Relaxed structures from a DFT study of an O vacancy in a stack of amorphous HfO2 between TiN(111) electrodes with 5.2 more O per nm²

They can include metastable forms and reference structures, such as a clean host or a free molecule. Learned potentials proposed many of the starting structures, and made any amorphous part.

A periodic cell (Hf53N45O117Ti60, net moment 1.8 μB), relaxed in HSE06:
275
Lattice="10.79 0 0 0.415 10.782 0 -0.3295 0.1799 26.0816" pbc="T T T"
Ti 4.969 0.998 0.009
Ti 10.798 2.403 0.043
Ti 2.946 3.13 0.005
Ti 8.876 4.669 0.041
Ti 0.745 5.393 0.013
Ti 9.532 7.333 0.025
Ti 1.694 8.252 0.029
Ti 10.53 10.357 -0.002
Ti 7.938 1.72 0.105
Ti 5.794 3.865 0.122
Ti 6.532 6.742 0.072
Ti 4.675 8.877 0.107
Ti 7.486 9.736 0.073
N 6.248 2.173 1.145
N 1.244 3.676 1.114
N 4.128 4.404 1.116
N 7.107 5.073 1.143
N 2.116 6.522 1.099
N 7.91 7.964 1.14
N 10.778 8.681 1.114
N 2.925 9.425 1.114
N 8.367 0.055 1.168
N 0.449 0.778 1.196
N 3.322 1.474 1.154
N 9.151 2.976 1.159
N 9.996 5.811 1.245
N 5.826 10.143 1.21
N 4.988 7.264 1.261
Ti 9.575 1.254 2.289
Ti 1.688 1.996 2.317
Ti 4.656 2.7 2.339
Ti 7.469 3.383 2.338
Ti 2.528 4.844 2.318
Ti 5.384 5.595 2.319
Ti 8.35 6.274 2.332
Ti 0.43 7.033 2.275
Ti 3.358 7.709 2.348
Ti 6.252 8.432 2.339
Ti 4.155 10.584 2.335
Ti 6.625 0.568 2.355
Ti 10.372 4.165 2.352
Ti 9.192 9.205 2.374
Ti 1.282 9.934 2.373
N 2.095 0.314 3.59
N 4.995 1.022 3.595
N 7.903 1.739 3.595
N 10.802 2.455 3.583
N 2.915 3.175 3.567
N 5.819 3.894 3.596
N 8.725 4.601 3.595
N 0.839 5.331 3.575
N 3.739 6.049 3.587
N 6.651 6.762 3.583
N 9.553 7.495 3.576
N 1.672 8.221 3.564
N 4.576 8.933 3.599
N 7.487 9.64 3.585
N 10.392 10.368 3.591
Ti 8.316 0.075 4.84
Ti 0.402 0.718 4.8
Ti 3.343 1.486 4.826
Ti 4.101 4.367 4.781
Ti 7.067 5.125 4.836
Ti 9.935 5.817 4.822
Ti 2.081 6.533 4.834
Ti 7.875 7.918 4.844
Ti 6.217 2.203 4.876
Ti 9.154 2.899 4.882
Ti 1.244 3.644 4.876
Ti 4.936 7.251 4.86
Ti 10.818 8.687 4.858
Ti 2.919 9.427 4.875
Ti 5.827 10.146 4.852
N 6.686 0.558 6.009
N 1.679 1.99 6.023
N 4.574 2.671 6.009
N 7.486 3.416 6.04
N 10.357 4.136 6.017
N 2.483 4.86 5.961
N 5.401 5.576 6.041
N 8.291 6.251 5.965
N 0.383 7.032 6.005
N 3.323 7.694 6.037
N 6.219 8.433 6.038
N 9.145 9.172 5.977
N 4.186 10.608 6.033
N 9.559 1.255 6.07
N 1.218 9.878 6.051
Ti 0.817 5.363 7.044
Ti 9.435 7.473 7.042
Ti 2.104 0.285 7.067
Ti 2.978 3.265 7.138
Ti 5.834 3.856 7.095
Ti 1.693 8.177 7.117
Ti 7.495 9.674 7.096
Ti 5.063 0.958 7.179
Ti 10.771 2.471 7.196
Ti 8.733 4.684 7.186
Ti 3.675 5.964 7.173
Ti 6.733 6.762 7.193
Ti 4.536 8.93 7.168
Ti 10.282 10.412 7.227
Ti 7.86 1.707 7.252
O 1.267 3.671 8.239
O 3.309 1.513 8.349
O 4.955 7.218 8.277
O 6.206 2.384 8.393
O 7.018 4.989 8.377
O 9.936 5.928 8.363
O 1.979 6.42 8.405
O 2.774 9.466 8.386
O 5.928 9.994 8.362
O 9.154 2.864 8.547
O 7.957 8.036 8.466
O 10.821 8.708 8.459
O 8.556 10.673 8.585
O 0.179 0.765 8.784
O 3.81 4.737 8.998
Hf 10.085 7.368 9.841
Hf 1.784 4.714 9.869
Hf 1.477 10.019 9.868
Hf 7.297 9.485 9.978
Hf 6.926 3.783 10.072
Hf 4.495 6.485 10.088
Hf 3.755 1.442 10.223
Hf 9.838 1.965 10.35
O 0.321 3.427 10.704
O 5.291 0.086 10.792
O 7.836 2.059 10.82
O 0.557 6.123 10.765
O 5.904 8.154 10.835
O 3.171 10.613 10.843
O 5.266 2.644 10.856
O 3.291 7.912 10.911
O 8.705 8.139 11.039
O 0.639 8.62 10.989
O 2.7 2.975 11.105
O 8.324 5.031 11.141
O 0.31 0.623 11.416
O 2.953 5.532 11.45
O 7.96 10.341 11.849
Hf 4.558 9.295 11.876
Hf 6.393 1.298 12.138
Hf 4.335 4.07 12.132
Hf 6.637 5.964 12.114
Hf 1.701 7.178 12.122
O 9.666 2.617 12.538
Hf 1.075 2.994 12.67
Hf 9.144 4.579 12.985
Hf 8.922 8.891 13.008
O 2.611 9.042 12.979
O 2.473 1.268 13.228
O 0.373 4.781 13.167
O 10.668 7.717 13.337
O 5.474 10.635 13.302
Hf 1.411 10.695 13.342
O 7.537 7.447 13.438
O 4.994 2.52 13.464
O 5.287 5.255 13.504
O 4.916 8.023 13.49
O 10.165 10.486 13.668
O 2.742 3.879 13.802
O 7.146 1.435 14.097
O 2.18 6.687 14.146
O 0.432 1.781 14.341
Hf 9.236 1.545 14.443
Hf 6.412 3.746 14.468
O 8.559 3.497 14.683
Hf 3.393 8.31 14.828
Hf 3.364 2.161 14.852
O 9.334 5.808 14.854
O 7.918 9.569 14.862
Hf 6.328 7.391 15.071
Hf 6.274 10.83 15.083
Hf 0.215 6.778 15.203
O 2.097 9.946 15.199
Hf 2.992 5.111 15.515
O 4.665 3.869 15.695
O 6.746 5.491 15.669
O 4.376 6.703 15.659
O 5.256 9.122 15.764
O 4.399 0.995 16.083
O 10.371 8.548 16.075
O 1.085 5.17 16.247
O 9.029 0.984 16.381
O 2.426 2.835 16.457
Hf 8.613 4.689 16.452
O 1.976 7.534 16.484
O 7.064 3.19 16.706
Hf 8.812 9.709 16.803
O 7.336 8.091 16.917
Hf 1.312 9.416 16.984
O 9.99 3.369 17.28
O 7.021 10.795 17.253
Hf 5.529 4.729 17.543
O 9.834 6.092 17.471
O 3.47 5.194 17.553
O 1.632 0.467 17.684
O 3.471 9.057 17.72
Hf 5.531 9.21 17.936
O 10.505 10.299 17.931
Hf 10.574 1.529 18.035
O 7.424 5.348 17.992
Hf 3.199 1.875 18.173
Hf 3.084 7.06 18.249
Hf 7.136 1.856 18.273
O 5.19 2.814 18.306
Hf 0.462 4.735 18.255
O 5.178 7.127 18.29
Hf 8.31 7.06 18.576
O 8.662 9.114 18.811
O 1.113 2.813 19.01
O 1.289 8.657 18.967
O 4.608 10.855 18.979
O 9.009 1.659 19.284
O 1.664 5.976 19.38
Hf 2.711 10.141 19.556
O 7.256 3.387 19.786
O 5.153 5.054 19.771
O 6.265 1.119 19.933
O 9.91 4.64 19.894
O 6.003 8.877 19.915
Hf 10.348 9.391 19.932
O 3.416 2.75 20.037
O 0.526 0.313 20.105
O 3.47 7.828 20.179
O 7.518 6.627 20.325
Hf 5.345 3.093 20.483
Hf 5.427 6.879 20.561
Hf 1.784 1.907 20.914
Hf 8.908 3.13 20.874
Hf 5.584 10.601 21.007
Hf 9.492 6.325 21.17
O 0.105 7.828 21.202
Hf 1.957 6.78 21.274
O 3.277 10.8 21.497
O -0.079 2.594 21.89
O 4.947 1.609 22.028
O 3.651 6.017 22.025
O 10.083 10.162 22.016
O 8.507 4.709 22.181
O 0.607 5.523 22.206
O 7.313 10.227 22.242
O 7.779 2.085 22.396
O 5.608 4.057 22.449
O 2.473 3.313 22.474
O 6.244 6.814 22.489
O 5.079 9.118 22.486
O 1.894 8.399 22.584
O 8.87 7.611 22.655
Hf 8.473 0.394 23.226
Hf 7.066 8.505 23.254
Hf 10.706 8.549 23.267
Hf 0.666 3.797 23.383
Hf 3.742 4.617 23.426
Hf 7.084 5.256 23.449
Hf 3.373 9.486 23.377
Hf 5.966 2.25 23.573
O 8.819 9.439 24.497
O 0.89 9.922 24.626
O 6.518 0.701 24.726
O 4.345 2.922 24.703
O 2.147 4.959 24.677
O 1.262 2.295 24.824
O 7.099 3.627 24.777
O 10.085 4.298 24.834
O 5.109 5.617 24.759
O 0.091 7.264 24.849
O 3.177 8.036 24.85
O 9.229 1.376 24.864
O 7.879 6.469 24.86
O 3.841 10.766 24.856
O 6.027 8.625 24.961
Ti 1.645 0.512 25.989
Ti 3.508 6.388 26.07

A periodic cell (Hf53N45O118Ti60, net moment 3.5 μB), relaxed in HSE06:
276
Lattice="10.79 0 0 0.415 10.782 0 -0.3295 0.1799 26.0816" pbc="T T T"
Ti 5.046 0.992 0.001
Ti 10.851 2.39 0.045
Ti 2.977 3.126 0.003
Ti 8.913 4.669 0.04
Ti 0.797 5.397 0.007
Ti 9.574 7.315 0.02
Ti 1.746 8.245 0.009
Ti 7.971 1.711 0.095
Ti 5.848 3.846 0.121
Ti 6.588 6.745 0.069
Ti 4.735 8.866 0.098
Ti 7.54 9.734 0.073
N 3.378 1.468 1.137
N 1.292 3.673 1.112
N 4.179 4.394 1.103
N 7.155 5.064 1.141
N 2.171 6.515 1.095
N 7.964 7.959 1.138
N 10.836 8.677 1.101
N 2.976 9.427 1.108
N 8.43 0.052 1.156
N 0.501 0.763 1.193
N 6.305 2.165 1.16
N 9.204 2.966 1.15
N 10.053 5.8 1.242
N 5.889 10.131 1.203
N 5.048 7.257 1.255
Ti 9.64 1.243 2.29
Ti 1.734 1.979 2.287
Ti 4.717 2.696 2.326
Ti 7.528 3.363 2.333
Ti 2.58 4.833 2.312
Ti 5.432 5.588 2.311
Ti 8.411 6.271 2.331
Ti 0.487 7.032 2.269
Ti 3.409 7.719 2.306
Ti 6.313 8.422 2.349
Ti 4.231 10.582 2.319
Ti 6.677 0.565 2.365
Ti 10.435 4.159 2.354
Ti 9.24 9.198 2.354
Ti 1.333 9.945 2.395
N 2.967 3.167 3.544
N 1.733 8.21 3.549
N 2.151 0.303 3.579
N 5.055 1.014 3.593
N 7.97 1.724 3.597
N 0.075 2.441 3.581
N 5.888 3.881 3.582
N 8.79 4.588 3.593
N 0.899 5.322 3.568
N 3.796 6.048 3.571
N 6.718 6.754 3.578
N 9.618 7.481 3.575
N 4.64 8.929 3.579
N 7.548 9.633 3.59
N 10.452 10.35 3.584
Ti 8.404 0.06 4.82
Ti 0.455 0.729 4.832
Ti 3.382 1.472 4.797
Ti 4.192 4.338 4.804
Ti 7.144 5.125 4.808
Ti 10.014 5.784 4.832
Ti 2.14 6.521 4.801
Ti 5.012 7.242 4.833
Ti 3 9.378 4.836
Ti 6.289 2.201 4.887
Ti 9.201 2.886 4.893
Ti 1.321 3.627 4.863
Ti 7.957 7.922 4.85
Ti 10.873 8.669 4.867
Ti 5.873 10.132 4.873
N 2.544 4.837 5.937
N 6.751 0.527 6.015
N 1.733 1.956 6.042
N 4.624 2.656 5.986
N 7.571 3.397 6.045
N 10.454 4.137 6.026
N 5.486 5.566 5.989
N 8.375 6.243 5.957
N 0.475 7.009 5.999
N 3.388 7.714 6.021
N 6.296 8.424 6.041
N 9.216 9.161 5.98
N 1.277 9.874 6.038
N 4.246 10.618 5.989
N 9.625 1.241 6.074
Ti 9.551 7.447 7.035
Ti 2.206 0.231 7.059
Ti 3.055 3.248 7.095
Ti 5.833 3.871 7.098
Ti 0.929 5.36 7.075
Ti 3.78 5.951 7.057
Ti 1.754 8.224 7.091
Ti 7.591 9.65 7.118
Ti 5.102 0.999 7.158
Ti 7.943 1.668 7.238
Ti 0.058 2.481 7.159
Ti 8.777 4.656 7.18
Ti 6.797 6.717 7.166
Ti 4.581 8.968 7.164
Ti 10.294 10.38 7.274
O 5.011 7.195 8.244
O 3.35 1.49 8.328
O 1.359 3.678 8.279
O 4.22 4.383 8.316
O 6.314 2.377 8.392
O 7.108 5 8.394
O 10.028 5.898 8.382
O 2.786 9.445 8.415
O 5.955 9.986 8.36
O 9.216 2.792 8.526
O 8.059 7.991 8.543
O 10.888 8.613 8.505
O 2.354 6.249 8.674
O 8.573 10.619 8.788
O 0.174 0.625 8.868
Hf 9.828 7.381 9.834
Hf 4.09 6.747 9.91
Hf 1.451 9.852 9.945
Hf 6.833 3.746 9.988
Hf 1.503 4.66 10.003
Hf 7.21 9.517 9.976
Hf 3.682 1.466 10.209
Hf 9.724 1.772 10.283
O 0.144 3.298 10.68
O 5.416 5.311 10.697
O 5.216 0.131 10.794
O 7.748 2.05 10.75
O 5.164 2.707 10.832
O 0.353 6.146 10.781
O 2.874 8.097 10.817
O 5.563 8.173 10.784
O 3.097 10.678 10.87
O 2.599 3.044 11.084
O 8.256 5.082 11.102
O 0.271 8.655 11.095
O 8.367 7.948 11.164
O 2.86 5.599 11.365
O 0.268 0.596 11.5
O 7.9 10.346 11.848
Hf 4.412 9.385 11.921
Hf 6.333 1.366 12.135
Hf 4.229 4.129 12.124
Hf 6.786 6.107 12.125
Hf 1.423 7.198 12.177
O 9.545 2.511 12.565
Hf 0.955 2.863 12.643
Hf 9.1 4.489 12.958
O 0.337 4.706 13.004
Hf 8.824 8.912 13.031
O 2.448 9.032 12.988
O 2.372 1.266 13.255
O 5.373 10.675 13.306
O 4.882 2.576 13.398
O 5.28 5.373 13.352
O 10.534 7.695 13.418
Hf 1.293 10.684 13.413
O 7.41 7.487 13.535
O 4.769 8.077 13.483
O 2.693 3.896 13.744
O 10.069 10.465 13.719
O 7.022 1.461 14.109
O 2.029 6.674 14.169
O 0.315 1.762 14.392
Hf 6.369 3.808 14.365
Hf 9.112 1.521 14.478
O 8.464 3.478 14.672
Hf 3.338 2.176 14.82
O 9.338 5.715 14.82
Hf 3.262 8.284 14.82
O 7.871 9.627 14.867
Hf 6.19 7.384 15.14
Hf 6.193 10.823 15.097
O 2.037 9.936 15.234
Hf 0.113 6.78 15.321
Hf 2.899 5.064 15.537
O 4.633 3.893 15.623
O 4.27 6.678 15.616
O 6.683 5.497 15.655
O 5.157 9.122 15.78
O 4.328 1.012 16.081
O 10.306 8.577 16.118
O 1.02 5.157 16.287
O 8.89 1.015 16.443
O 2.407 2.895 16.41
Hf 8.554 4.675 16.441
O 1.906 7.534 16.526
O 7.014 3.208 16.727
Hf 8.745 9.733 16.827
O 7.276 8.103 16.906
Hf 1.263 9.428 17.032
O 9.925 3.374 17.297
O 6.93 10.79 17.255
O 9.785 6.128 17.409
Hf 5.503 4.704 17.533
O 3.448 5.184 17.546
O 1.586 0.494 17.677
O 3.407 9.066 17.754
O 10.452 10.322 17.942
O 7.384 5.371 17.975
Hf 5.467 9.229 17.955
Hf 10.53 1.543 18.071
Hf 3.157 1.895 18.165
Hf 7.116 1.854 18.265
O 5.15 2.801 18.293
Hf 0.395 4.749 18.286
Hf 3.052 7.051 18.256
O 5.137 7.138 18.26
Hf 8.266 7.079 18.57
O 8.602 9.134 18.823
O 1.087 2.842 18.996
O 1.237 8.686 19.005
O 4.56 10.876 18.985
O 8.971 1.659 19.315
O 1.625 5.978 19.378
Hf 2.669 10.169 19.572
O 7.226 3.392 19.773
O 5.129 5.052 19.751
O 6.233 1.123 19.925
O 9.859 4.656 19.887
O 5.944 8.877 19.923
O 3.387 2.763 20.027
Hf 10.298 9.406 19.954
O 0.482 0.356 20.089
O 3.442 7.806 20.176
O 7.487 6.638 20.317
Hf 5.321 3.088 20.479
Hf 5.388 6.865 20.565
Hf 1.761 1.931 20.919
Hf 8.867 3.136 20.894
Hf 5.564 10.61 21.022
Hf 9.461 6.336 21.171
O 0.079 7.834 21.209
Hf 1.936 6.772 21.285
O 3.223 10.825 21.503
O -0.091 2.621 21.882
O 4.928 1.615 22.031
O 3.648 6.005 22.01
O 10.074 10.171 22.016
O 8.476 4.724 22.18
O 0.582 5.518 22.199
O 7.306 10.234 22.217
O 7.776 2.084 22.39
O 5.609 4.053 22.436
O 2.477 3.321 22.465
O 6.22 6.827 22.483
O 5.043 9.154 22.508
O 8.846 7.624 22.647
O 1.889 8.372 22.582
Hf 8.47 0.402 23.247
Hf 7.046 8.518 23.225
Hf 10.699 8.554 23.272
Hf 0.674 3.798 23.389
Hf 3.754 4.614 23.423
Hf 3.321 9.514 23.4
Hf 7.064 5.27 23.471
Hf 5.97 2.251 23.573
O 8.882 9.435 24.493
O 0.982 9.924 24.582
O 6.583 0.688 24.691
O 4.361 2.928 24.703
O 2.167 4.966 24.669
O 5.15 5.613 24.749
O 9.285 1.374 24.849
O 1.301 2.297 24.817
O 7.127 3.617 24.763
O 10.115 4.293 24.841
O 0.123 7.257 24.834
O 3.218 8.037 24.845
O 7.927 6.457 24.858
O 3.887 10.766 24.869
O 6.084 8.622 24.96
Ti 1.696 0.486 26.004
Ti 3.557 6.38 26.067
Ti 10.275 10.534 26.069
